Relaxed crystal structures

ZrRuO4 (I41/amd), relaxed in r2SCAN:
{"group": "I4_1/amd", "origin": 2, "cell": {"a": 4.959, "c": 9.921}, "sites": [["Zr", "4a", 0, 0.75, 0.125], ["Ru", "4b", 0, 0.25, 0.375], ["O", "16f", 0.2606, 0, 0]]}

ZrRuO4 (Cmmm), relaxed in r2SCAN:
{"group": "Cmmm", "cell": {"a": 6.599, "b": 6.658, "c": 3.215}, "sites": [["Zr", "2a", 0, 0, 0], ["Ru", "2c", 0.5, 0, 0.5], ["O", "4h", 0.2021, 0, 0.5], ["O", "4i", 0, 0.3166, 0]]}

ZrRuO4 (P2/c), relaxed in r2SCAN:
{"group": "P2/c", "cell": {"a": 4.723, "b": 5.629, "c": 5.215, "beta": 94.12}, "sites": [["Zr", "2f", 0.5, 0.6807, 0.25], ["Ru", "2e", 0, 0.1528, 0.25], ["O", "4g", 0.2235, 0.1027, 0.9381], ["O", "4g", 0.2646, 0.3915, 0.4057]]}

ZrRuO4 (P21/c), relaxed in r2SCAN:
{"group": "P2_1/c", "cell": {"a": 10.429, "b": 4.998, "c": 5.355, "beta": 106.83}, "sites": [["Ru", "4e", 0.1109, -0.0101, 0.182], ["Zr", "4e", 0.38, 0.0242, 0.6704], ["O", "4e", 0.0492, 0.2221, 0.8638], ["O", "4e", 0.1993, 0.7972, 0.519], ["O", "4e", 0.2848, 0.1674, 0.2817], ["O", "4e", 0.4764, 0.7529, 0.9598]]}

ZrRuO4 (P21/c), relaxed in r2SCAN:
{"group": "P2_1/c", "cell": {"a": 30.441, "b": 4.956, "c": 5.363, "beta": 96.13}, "sites": [["Ru", "4e", 0.0395, 0.9971, 0.169], ["Ru", "4e", 0.1212, 0.0047, 0.5479], ["Ru", "4e", 0.1996, 0.9907, 0.8865], ["Zr", "4e", 0.289, 0.0299, 0.2731], ["Zr", "4e", 0.3677, 0.9647, 0.8363], ["Zr", "4e", 0.4608, 0.0379, 0.2243], ["O", "4e", 0.0176, 0.1962, 0.8555], ["O", "4e", 0.0631, 0.8146, 0.4863], ["O", "4e", 0.0975, 0.1873, 0.2311], ["O", "4e", 0.1434, 0.797, 0.8606], ["O", "4e", 0.1784, 0.202, 0.5761], ["O", "4e", 0.2274, 0.8046, 0.1974], ["O", "4e", 0.2575, 0.1665, 0.9213], ["O", "4e", 0.3208, 0.7583, 0.5323], ["O", "4e", 0.3367, 0.254, 0.5893], ["O", "4e", 0.4055, 0.7912, 0.1558], ["O", "4e", 0.4229, 0.2093, 0.9063], ["O", "4e", 0.4926, 0.7511, 0.4765]]}

ZrRuO4 (P2/m), relaxed in r2SCAN:
{"group": "P2/m", "cell": {"a": 60.707, "b": 3.189, "c": 4.687, "beta": 90.06}, "sites": [["Ru", "1a", 0, 0, 0], ["Ru", "2n", 0.0352, 0.5, 0.5006], ["Ru", "2m", 0.0704, 0, 0.0008], ["Ru", "2n", 0.1057, 0.5, 0.5012], ["Ru", "2m", 0.1409, 0, 0.0018], ["Ru", "2n", 0.1761, 0.5, 0.5028], ["Ru", "2m", 0.2112, 0, -0.0013], ["Zr", "2n", 0.2504, 0.5, 0.4995], ["Zr", "2m", 0.292, 0, -0.0021], ["Zr", "2n", 0.3336, 0.5, 0.4982], ["Zr", "2m", 0.3752, 0, -0.0015], ["Zr", "2n", 0.4168, 0.5, 0.499], ["Zr", "2m", 0.4584, 0, -0.0005], ["Zr", "1h", 0.5, 0.5, 0.5], ["O", "2m", 0.0208, 0, 0.3152], ["O", "2n", 0.0144, 0.5, 0.8151], ["O", "2n", 0.056, 0.5, 0.1858], ["O", "2m", 0.0496, 0, 0.6858], ["O", "2m", 0.0913, 0, 0.3155], ["O", "2n", 0.0848, 0.5, 0.8154], ["O", "2n", 0.1265, 0.5, 0.1871], ["O", "2m", 0.12, 0, 0.6869], ["O", "2m", 0.1618, 0, 0.3167], ["O", "2n", 0.1552, 0.5, 0.8162], ["O", "2n", 0.1974, 0.5, 0.1913], ["O", "2m", 0.1903, 0, 0.6914], ["O", "2m", 0.2345, 0, 0.2962], ["O", "2n", 0.2261, 0.5, 0.82], ["O", "2n", 0.2764, 0.5, 0.202], ["O", "2m", 0.266, 0, 0.6983], ["O", "2m", 0.3182, 0, 0.2906], ["O", "2n", 0.3074, 0.5, 0.7909], ["O", "2n", 0.3598, 0.5, 0.2054], ["O", "2m", 0.3489, 0, 0.7051], ["O", "2m", 0.4014, 0, 0.2914], ["O", "2n", 0.3905, 0.5, 0.7913], ["O", "2n", 0.443, 0.5, 0.2067], ["O", "2m", 0.4321, 0, 0.7066], ["O", "2m", 0.4846, 0, 0.2924], ["O", "2n", 0.4737, 0.5, 0.7922]]}

ZrRuO4 (Pca21), relaxed in r2SCAN:
{"group": "Pca2_1", "cell": {"a": 5.366, "b": 28.699, "c": 5.165}, "sites": [["Ru", "4a", 0.8954, 0.0388, 0.2552], ["Ru", "4a", 0.3985, 0.1162, 0.2535], ["Ru", "4a", 0.9057, 0.1936, 0.25], ["Zr", "4a", 0.4587, 0.2818, 0.2231], ["Zr", "4a", 0.9562, 0.3628, 0.2267], ["Zr", "4a", 0.4594, 0.4604, 0.0609], ["O", "4a", 0.8653, 0.0025, 0.5833], ["O", "4a", 0.8643, 0.0754, 0.9267], ["O", "4a", 0.3655, 0.0803, 0.9235], ["O", "4a", 0.361, 0.1534, 0.5822], ["O", "4a", 0.8663, 0.1589, 0.5844], ["O", "4a", 0.8608, 0.2291, 0.927], ["O", "4a", 0.3643, 0.2448, 0.8805], ["O", "4a", 0.7508, 0.3159, 0.466], ["O", "4a", 0.269, 0.3295, 0.4757], ["O", "4a", 0.8544, 0.3983, 0.5855], ["O", "4a", 0.3519, 0.4247, 0.7103], ["O", "4a", 0.7527, 0.4911, 0.3163]]}

ZrRuO4 (P-1), relaxed in r2SCAN:
{"group": "P-1", "cell": {"a": 6.443, "b": 7.22, "c": 19.784, "alpha": 79.77, "beta": 80.02, "gamma": 63.72}, "sites": [["Ru", "2i", 0.2488, 0.0008, -0.0004], ["Ru", "2i", 0.25, 0.4988, 0.0001], ["Ru", "2i", 0.9377, 0.4442, 0.162], ["Ru", "2i", 0.45, 0.4379, 0.1626], ["Ru", "2i", 0.9445, 0.9445, 0.162], ["Ru", "2i", 0.4378, 0.9459, 0.1609], ["Zr", "2i", 0.582, 0.9976, 0.3241], ["Zr", "2i", 0.6156, 0.4339, 0.3488], ["Zr", "2i", 0.1398, 0.8851, 0.3379], ["Zr", "2i", 0.1035, 0.456, 0.312], ["Zr", "2i", 0.2167, 0.556, 0.4956], ["Zr", "2i", 0.2582, 0.9889, 0.5196], ["O", "2i", 0.9029, 0.1948, 0.0005], ["O", "2i", 0.5975, 0.8057, -0.0007], ["O", "2i", 0.9792, 0.4794, 0.0629], ["O", "2i", 0.4727, 0.4814, 0.0638], ["O", "2i", 0.5921, 0.6381, 0.1607], ["O", "2i", 0.0979, 0.6308, 0.1723], ["O", "2i", 0.7939, 0.2496, 0.158], ["O", "2i", 0.2846, 0.2502, 0.1633], ["O", "2i", 0.7192, 0.9606, 0.0993], ["O", "2i", 0.2149, 0.9608, 0.0986], ["O", "2i", 0.6543, 0.9461, 0.2187], ["O", "2i", 0.1742, 0.9234, 0.2258], ["O", "2i", 0.2268, 0.1335, 0.3233], ["O", "2i", 0.9229, 0.7724, 0.3125], ["O", "2i", 0.8613, 0.4334, 0.2621], ["O", "2i", 0.2573, 0.5472, 0.3816], ["O", "2i", 0.4994, 0.7486, 0.3345], ["O", "2i", 0.7905, 0.1059, 0.3644], ["O", "2i", 0.8813, 0.4323, 0.3967], ["O", "2i", 0.4603, 0.3575, 0.271], ["O", "2i", 0.8594, 0.6931, 0.4905], ["O", "2i", 0.5635, 0.3474, 0.4644], ["O", "2i", 0.4831, -0.0016, 0.4338], ["O", "2i", 0.8857, 0.1169, 0.5493]]}

ZrRuO4 (P21/c), relaxed in r2SCAN:
{"group": "P2_1/c", "cell": {"a": 5.698, "b": 4.766, "c": 5.646, "beta": 112.92}, "sites": [["Ru", "2a", 0, 0, 0], ["Zr", "2d", 0.5, 0, 0.5], ["O", "4e", 0.1377, 0.2922, 0.8418], ["O", "4e", 0.6555, 0.3177, 0.3609]]}

ZrRuO4 (P-1), relaxed in r2SCAN:
{"group": "P-1", "cell": {"a": 30.648, "b": 4.934, "c": 5.311, "alpha": 89.96, "beta": 97.47, "gamma": 94.66}, "sites": [["Ru", "2i", 0.0396, 0.017, 0.1755], ["Ru", "2i", 0.0397, 0.523, 0.6753], ["Ru", "2i", 0.1217, 0.066, 0.5681], ["Ru", "2i", 0.1218, 0.557, 0.0688], ["Ru", "2i", 0.2008, 0.0958, 0.9185], ["Ru", "2i", 0.2007, 0.6097, 0.4201], ["Zr", "2i", 0.2894, 0.163, 0.3354], ["Zr", "2i", 0.2906, 0.626, 0.8251], ["Zr", "2i", 0.3705, 0.1949, 0.931], ["Zr", "2i", 0.3711, 0.7045, 0.3841], ["Zr", "2i", 0.4608, 0.7316, 0.9397], ["Zr", "2i", 0.461, 0.2332, 0.501], ["O", "2i", 0.0176, 0.2045, 0.8571], ["O", "2i", 0.0175, 0.3132, 0.3571], ["O", "2i", 0.0636, 0.8474, 0.4978], ["O", "2i", 0.0637, 0.7169, 0.9979], ["O", "2i", 0.0977, 0.236, 0.2466], ["O", "2i", 0.0978, 0.363, 0.7466], ["O", "2i", 0.1446, 0.8702, 0.8853], ["O", "2i", 0.1443, 0.7753, 0.386], ["O", "2i", 0.179, 0.2932, 0.6069], ["O", "2i", 0.1789, 0.3871, 0.1066], ["O", "2i", 0.2287, 0.9191, 0.2335], ["O", "2i", 0.2299, 0.82, 0.7324], ["O", "2i", 0.2576, 0.2991, 0.9653], ["O", "2i", 0.2592, 0.4669, 0.4687], ["O", "2i", 0.3287, 0.9244, 0.593], ["O", "2i", 0.3236, 0.9203, 0.0828], ["O", "2i", 0.3386, 0.4287, 0.6508], ["O", "2i", 0.3308, 0.4274, 0.1544], ["O", "2i", 0.4024, 0.083, 0.3009], ["O", "2i", 0.404, 0.5832, 0.057], ["O", "2i", 0.4289, 0.5924, 0.5734], ["O", "2i", 0.4273, 0.0866, 0.8128], ["O", "2i", 0.4929, 0.9928, 0.2549], ["O", "2i", 0.4934, 0.494, 0.2351]]}
